Relaxed structures: Pnma PbCl2(100) on F-43m CdTe(100)

2 cells of PbCl2(100) on 4 of CdTe(100), with [010] along [01-1]; the film is strained by +2.0% and +1.9% in the plane and −2.0% along its normal. The learned potential PET-MAD placed the film on the substrate, for up to three pairs of terminations. DFT then relaxed up to 6 Å on each side of the interface, with the rest of the substrate held and the rest of the film rigid, and the same atoms of each slab alone.

The interface (28 Cd, 40 Cl, 20 Pb and 28 Te atoms), relaxed in r2SCAN+rVV10:
116
Lattice="0 9.2304 0 -9.2304 0 0 0 0 57.6" pbc="T T F"
Te -0.024 2.299 6.728
Te -4.64 6.915 6.728
Cd -9.229 0.595 8.798
Cd -9.217 4.02 8.788
Cd -4.614 5.21 8.798
Cd -4.602 8.635 8.788
Te -6.919 0.006 10.312
Te -2.306 0.007 10.324
Te -6.921 4.622 10.324
Te -2.304 4.622 10.312
Cd -6.899 2.311 11.968
Cd -2.329 2.32 11.969
Cd -6.945 6.935 11.969
Cd -2.283 6.926 11.968
Te -4.615 2.308 13.59
Te 0 2.308 13.59
Te -4.615 6.923 13.59
Te 0 6.923 13.59
Cd -4.615 0 15.222
Cd 0 0 15.222
Cd -4.615 4.615 15.222
Cd 0 4.615 15.222
Te -6.923 0 16.853
Te -2.308 0 16.853
Te -6.923 4.615 16.853
Te -2.308 4.615 16.853
Cd -6.923 2.308 18.485
Cd -2.308 2.308 18.485
Cd -6.923 6.923 18.485
Cd -2.308 6.923 18.485
Te -4.615 2.308 20.117
Te 0 2.308 20.117
Te -4.615 6.923 20.117
Te 0 6.923 20.117
Cd -4.615 0 21.748
Cd 0 0 21.748
Cd -4.615 4.615 21.748
Cd 0 4.615 21.748
Te -6.923 0 23.38
Te -2.308 0 23.38
Te -6.923 4.615 23.38
Te -2.308 4.615 23.38
Cd -6.892 2.318 25.02
Cd -2.372 2.307 25.007
Cd -6.892 6.912 25.02
Cd -2.371 6.923 25.007
Te -0.021 2.364 26.564
Te -0.02 6.846 26.564
Te -4.618 2.355 26.723
Te -4.617 6.864 26.722
Cd -9.229 9.22 28.03
Cd -4.008 4.609 28.343
Cd -0.301 4.604 28.263
Cd -4.508 9.224 28.276
Cl -2.197 9.222 29.428
Cl -7.221 4.59 29.704
Te -6.986 9.213 29.74
Te -2.128 4.607 30.298
Pb -8.456 2.329 31.232
Pb -8.454 6.865 31.234
Cl -6.22 2.368 32.753
Cl -6.217 6.811 32.755
Cl -9.155 9.199 32.968
Cl -9.118 4.59 33.161
Cl -3.618 9.214 33.807
Cl -3.625 4.6 33.874
Pb -6.699 4.587 34.635
Pb -6.746 9.201 34.648
Pb -2.219 2.322 34.856
Pb -2.22 6.949 34.852
Cl -8.319 2.228 35.551
Cl -8.317 6.949 35.553
Cl -4.484 2.27 36.444
Cl -4.483 6.915 36.441
Cl -1.502 4.587 36.749
Cl -1.502 9.202 36.749
Cl -6.915 4.589 37.67
Cl -6.915 9.205 37.67
Pb -3.861 4.583 38.364
Pb -3.861 9.198 38.364
Pb -8.476 2.283 38.55
Pb -8.476 6.898 38.55
Cl -2.299 2.272 39.242
Cl -2.299 6.887 39.242
Cl -6.122 2.283 40.164
Cl -6.122 6.898 40.164
Cl -9.107 4.591 40.456
Cl -9.107 9.207 40.456
Cl -3.697 4.588 41.379
Cl -3.697 9.203 41.379
Pb -6.752 4.591 42.074
Pb -6.752 9.206 42.074
Pb -2.135 2.28 42.257
Pb -2.135 6.896 42.257
Cl -8.314 2.285 42.954
Cl -8.314 6.9 42.954
Cl -4.491 2.279 43.871
Cl -4.491 6.894 43.871
Cl -1.502 4.587 44.165
Cl -1.502 9.202 44.165
Cl -6.907 4.59 45.079
Cl -6.907 9.205 45.079
Pb -3.752 0.016 45.782
Pb -3.752 4.631 45.782
Pb -8.406 2.28 46.039
Pb -8.406 6.895 46.039
Cl -2.356 2.29 46.821
Cl -2.356 6.905 46.821
Cl -5.972 2.268 47.535
Cl -5.972 6.883 47.535
Cl -8.948 4.587 47.964
Cl -8.948 9.202 47.964
Pb -6.786 4.594 49.489
Pb -6.786 9.209 49.489
Cl -7.66 2.276 50.81
Cl -7.66 6.891 50.81

The strained slab of Pnma PbCl2(100) alone (40 Cl and 20 Pb atoms), relaxed in r2SCAN+rVV10:
60
Lattice="0 9.2304 0 -9.2304 0 0 0 0 34.56" pbc="T T F"
Cl -7.608 4.56 6.784
Cl -7.612 9.176 6.781
Pb -8.481 2.343 8.112
Pb -8.481 6.956 8.113
Cl -6.309 2.265 9.616
Cl -6.311 6.877 9.619
Cl -0.043 4.511 10.078
Cl -0.044 9.132 10.079
Cl -3.669 0.046 10.726
Cl -3.669 4.657 10.726
Pb -6.806 4.548 11.563
Pb -6.807 9.164 11.56
Pb -2.225 2.58 11.776
Pb -2.227 7.196 11.778
Cl -8.298 2.253 12.523
Cl -8.302 6.869 12.522
Cl -4.471 2.325 13.407
Cl -4.475 6.943 13.406
Cl -1.498 4.585 13.718
Cl -1.498 9.201 13.718
Cl -6.911 4.588 14.639
Cl -6.911 9.203 14.639
Pb -3.857 4.581 15.333
Pb -3.857 9.197 15.333
Pb -8.472 2.282 15.519
Pb -8.472 6.897 15.519
Cl -2.295 2.271 16.211
Cl -2.295 6.886 16.211
Cl -6.118 2.281 17.133
Cl -6.118 6.896 17.133
Cl -9.103 4.59 17.425
Cl -9.103 9.205 17.425
Cl -3.693 4.586 18.348
Cl -3.693 9.201 18.348
Pb -6.748 4.59 19.043
Pb -6.748 9.205 19.043
Pb -2.131 2.279 19.226
Pb -2.131 6.894 19.226
Cl -8.31 2.283 19.923
Cl -8.31 6.899 19.923
Cl -4.487 2.277 20.84
Cl -4.487 6.893 20.84
Cl -1.498 4.585 21.134
Cl -1.498 9.201 21.134
Cl -6.903 4.589 22.048
Cl -6.903 9.204 22.048
Pb -3.748 0.015 22.751
Pb -3.748 4.63 22.751
Pb -8.402 2.278 23.007
Pb -8.402 6.893 23.007
Cl -2.352 2.289 23.789
Cl -2.352 6.904 23.789
Cl -5.968 2.267 24.504
Cl -5.968 6.882 24.504
Cl -8.944 4.586 24.933
Cl -8.944 9.201 24.933
Pb -6.782 4.593 26.458
Pb -6.782 9.208 26.458
Cl -7.656 2.274 27.779
Cl -7.656 6.89 27.779

The interface (28 Cd, 40 Cl, 20 Pb and 28 Te atoms), relaxed in r2SCAN+rVV10:
116
Lattice="0 9.2304 0 -9.2304 0 0 0 0 56" pbc="T T F"
Cd -6.926 2.304 6.722
Cd -2.311 6.919 6.722
Te -4.296 2.308 6.754
Te -0.323 2.311 6.758
Te -8.912 6.923 6.754
Te -4.938 6.926 6.758
Cd -4.615 0.003 8.438
Cd 0 0.001 8.434
Cd -4.615 4.616 8.434
Cd 0 4.618 8.438
Te -6.925 0.015 10.084
Te -6.922 4.602 10.084
Te -2.309 4.63 10.084
Te -2.307 9.217 10.084
Cd -6.923 2.308 11.709
Cd -2.308 2.308 11.709
Cd -6.923 6.923 11.709
Cd -2.308 6.923 11.709
Te -4.615 2.308 13.341
Te 0 2.308 13.341
Te -4.615 6.923 13.341
Te 0 6.923 13.341
Cd -4.615 0 14.973
Cd 0 0 14.973
Cd -4.615 4.615 14.973
Cd 0 4.615 14.973
Te -6.923 0 16.604
Te -2.308 0 16.604
Te -6.923 4.615 16.604
Te -2.308 4.615 16.604
Cd -6.923 2.308 18.236
Cd -2.308 2.308 18.236
Cd -6.923 6.923 18.236
Cd -2.308 6.923 18.236
Te -4.615 2.308 19.868
Te 0 2.308 19.868
Te -4.615 6.923 19.868
Te 0 6.923 19.868
Cd -4.615 0 21.5
Cd 0 0 21.5
Cd -4.615 4.615 21.5
Cd 0 4.615 21.5
Te -2.297 4.613 23.122
Te -6.901 9.228 23.129
Te -2.326 9.228 23.1
Te -6.939 4.613 23.159
Cd -2.44 2.287 24.745
Cd -2.439 6.937 24.746
Cd -6.824 2.281 24.807
Cd -6.825 6.944 24.809
Te -0.048 1.953 26.338
Te -0.049 7.269 26.339
Te -4.588 2.632 26.518
Cd -9.01 4.611 26.468
Te -4.588 6.595 26.518
Cd -4.838 9.229 26.931
Cl -7.151 4.61 28.505
Cl -6.872 9.226 28.713
Pb -8.343 2.264 29.643
Pb -8.342 6.941 29.646
Cl -6.158 2.336 31.248
Cl -6.154 6.869 31.245
Cl -9.213 0.001 31.421
Cl -9.222 4.623 31.418
Cl -3.645 4.553 32.232
Cl -3.647 9.174 32.202
Pb -6.768 4.612 33.034
Pb -6.752 9.227 33.047
Pb -2.255 2.144 33.261
Pb -2.252 6.755 33.261
Cl -8.374 2.277 33.942
Cl -8.374 6.923 33.943
Cl -4.533 2.248 34.836
Cl -4.531 6.881 34.837
Cl -1.55 4.589 35.147
Cl -1.55 9.204 35.147
Cl -6.962 4.591 36.068
Cl -6.962 9.207 36.068
Pb -3.908 4.585 36.762
Pb -3.908 9.2 36.762
Pb -8.524 2.285 36.948
Pb -8.524 6.9 36.948
Cl -2.346 2.274 37.64
Cl -2.346 6.89 37.64
Cl -6.169 2.285 38.562
Cl -6.169 6.9 38.562
Cl -9.154 4.594 38.854
Cl -9.154 9.209 38.854
Cl -3.744 4.59 39.777
Cl -3.744 9.205 39.777
Pb -6.8 4.593 40.472
Pb -6.8 9.208 40.472
Pb -2.182 2.283 40.655
Pb -2.182 6.898 40.655
Cl -8.361 2.287 41.352
Cl -8.361 6.902 41.352
Cl -4.538 2.281 42.269
Cl -4.538 6.896 42.269
Cl -1.55 4.589 42.563
Cl -1.55 9.204 42.563
Cl -6.954 4.592 43.477
Cl -6.954 9.207 43.477
Pb -3.799 0.018 44.18
Pb -3.799 4.634 44.18
Pb -8.453 2.282 44.436
Pb -8.453 6.897 44.436
Cl -2.403 2.292 45.218
Cl -2.403 6.907 45.218
Cl -6.019 2.27 45.933
Cl -6.019 6.885 45.933
Cl -8.995 4.589 46.362
Cl -8.995 9.205 46.362
Pb -6.833 4.596 47.887
Pb -6.833 9.211 47.887
Cl -7.708 2.278 49.208
Cl -7.708 6.893 49.208

The interface (28 Cd, 40 Cl, 20 Pb and 28 Te atoms), relaxed in r2SCAN+rVV10:
116
Lattice="0 9.2304 0 -9.2304 0 0 0 0 53.76" pbc="T T F"
Cd -6.926 2.304 6.56
Te -4.296 2.308 6.592
Te -0.323 2.311 6.596
Te -8.912 6.923 6.592
Te -4.938 6.926 6.596
Cd -2.311 6.919 6.56
Cd -4.615 0.003 8.276
Cd 0 0.001 8.272
Cd -4.615 4.616 8.272
Cd 0 4.618 8.276
Te -6.925 0.015 9.922
Te -6.922 4.602 9.922
Te -2.309 4.63 9.922
Te -2.307 9.217 9.922
Cd -6.923 2.308 11.547
Cd -2.308 2.308 11.547
Cd -6.923 6.923 11.547
Cd -2.308 6.923 11.547
Te -4.615 2.308 13.179
Te 0 2.308 13.179
Te -4.615 6.923 13.179
Te 0 6.923 13.179
Cd -4.615 0 14.811
Cd 0 0 14.811
Cd -4.615 4.615 14.811
Cd 0 4.615 14.811
Te -6.923 0 16.443
Te -2.308 0 16.443
Te -6.923 4.615 16.443
Te -2.308 4.615 16.443
Cd -6.923 2.308 18.074
Cd -2.308 2.308 18.074
Cd -6.923 6.923 18.074
Cd -2.308 6.923 18.074
Te -4.615 2.308 19.706
Te 0 2.308 19.706
Te -4.615 6.923 19.706
Te 0 6.923 19.706
Cd -4.615 0 21.338
Cd 0 0 21.338
Cd -4.615 4.615 21.338
Cd 0 4.615 21.338
Te -6.955 4.706 22.944
Te -2.276 4.707 22.952
Te -6.915 9.16 22.953
Te -2.317 9.16 22.96
Cd -6.78 2.312 24.421
Cd -2.458 2.311 24.431
Cd -6.8 6.927 24.712
Cd -2.452 6.929 24.725
Te -9.227 1.968 25.981
Te -4.623 2.887 26.048
Te 0 7.103 26.356
Te -4.633 6.801 26.488
Cd -4.649 0.276 26.76
Cd -9.199 4.467 27.045
Pb -9.197 0.246 28.562
Cl -2.722 0.728 28.578
Cl -6.447 0.828 28.675
Cl -9.123 3.754 29.515
Cl -4.457 3.773 29.683
Pb -4.514 0.597 30.858
Pb -6.677 4.96 30.941
Pb -2.277 4.978 30.98
Cl -6.559 7.865 31.321
Cl -2.4 7.898 31.324
Cl -6.713 2.553 32.349
Cl -2.242 2.551 32.355
Cl -9.079 5.474 32.695
Cl -4.489 5.52 32.78
Cl -9.089 0.05 33.525
Cl -4.479 0.153 33.709
Pb -9.098 3.033 34.259
Pb -4.482 3.151 34.386
Pb -6.784 7.778 34.441
Pb -2.168 7.778 34.441
Cl -6.788 4.726 35.139
Cl -2.173 4.726 35.139
Cl -6.782 0.904 36.056
Cl -2.167 0.904 36.056
Cl -9.09 7.146 36.349
Cl -4.475 7.146 36.349
Cl -9.093 3.328 37.271
Cl -4.477 3.328 37.271
Pb -9.086 0.274 37.965
Pb -4.471 0.274 37.965
Pb -6.786 4.889 38.151
Pb -2.171 4.889 38.151
Cl -6.775 7.942 38.843
Cl -2.16 7.942 38.843
Cl -6.786 2.535 39.765
Cl -2.171 2.535 39.765
Cl -9.095 5.52 40.057
Cl -4.479 5.52 40.057
Cl -9.091 0.11 40.98
Cl -4.476 0.11 40.98
Pb -9.094 3.165 41.674
Pb -4.479 3.165 41.674
Pb -6.784 7.778 41.858
Pb -2.168 7.778 41.858
Cl -6.786 4.739 42.551
Cl -2.171 4.739 42.551
Cl -6.784 0.864 43.454
Cl -2.168 0.864 43.454
Cl -9.093 7.171 43.797
Cl -4.478 7.171 43.797
Cl -9.092 3.202 44.726
Cl -4.477 3.202 44.726
Pb -9.103 0.349 45.273
Pb -4.488 0.349 45.273
Pb -6.733 5.404 45.709
Pb -2.118 5.404 45.709
Cl -6.778 8.216 46.487
Cl -2.163 8.216 46.487
Cl -9.068 5.466 47.317
Cl -4.453 5.466 47.317

The strained slab of Pnma PbCl2(100) alone (40 Cl and 20 Pb atoms), relaxed in r2SCAN+rVV10:
60
Lattice="0 9.2304 0 -9.2304 0 0 0 0 32" pbc="T T F"
Cl -6.78 0.896 6.79
Cl -2.164 0.894 6.79
Cl -9.075 3.605 7.621
Cl -4.461 3.605 7.62
Pb -9.103 0.843 8.377
Pb -4.488 0.841 8.377
Pb -6.765 4.954 8.864
Pb -2.151 4.954 8.864
Cl -6.755 7.833 9.362
Cl -2.141 7.833 9.363
Cl -2.142 2.55 10.309
Cl -6.756 2.55 10.309
Cl -9.069 5.469 10.645
Cl -4.454 5.469 10.646
Cl -9.064 0.163 11.51
Cl -4.449 0.164 11.51
Pb -9.074 3.141 12.292
Pb -4.458 3.141 12.293
Pb -6.756 7.836 12.377
Pb -2.141 7.836 12.377
Cl -6.761 4.785 13.075
Cl -2.146 4.785 13.075
Cl -6.755 0.962 13.992
Cl -2.139 0.962 13.992
Cl -9.063 7.204 14.286
Cl -4.447 7.204 14.286
Cl -9.065 3.386 15.207
Cl -4.45 3.386 15.207
Pb -9.059 0.332 15.901
Pb -4.443 0.332 15.901
Pb -6.759 4.947 16.087
Pb -2.144 4.947 16.087
Cl -6.748 8 16.779
Cl -2.133 8 16.779
Cl -6.758 2.593 17.701
Cl -2.143 2.593 17.701
Cl -9.067 5.578 17.993
Cl -4.452 5.578 17.993
Cl -9.063 0.168 18.916
Cl -4.448 0.168 18.916
Pb -9.067 3.223 19.611
Pb -4.452 3.223 19.611
Pb -6.756 7.836 19.794
Pb -2.141 7.836 19.794
Cl -6.759 4.797 20.487
Cl -2.143 4.797 20.487
Cl -6.756 0.922 21.39
Cl -2.141 0.922 21.39
Cl -9.065 7.23 21.733
Cl -4.45 7.23 21.733
Cl -9.065 3.26 22.662
Cl -4.45 3.26 22.662
Pb -9.076 0.407 23.209
Pb -4.461 0.407 23.209
Pb -6.706 5.462 23.645
Pb -2.09 5.462 23.645
Cl -6.75 8.274 24.423
Cl -2.135 8.274 24.423
Cl -9.041 5.524 25.253
Cl -4.426 5.524 25.253
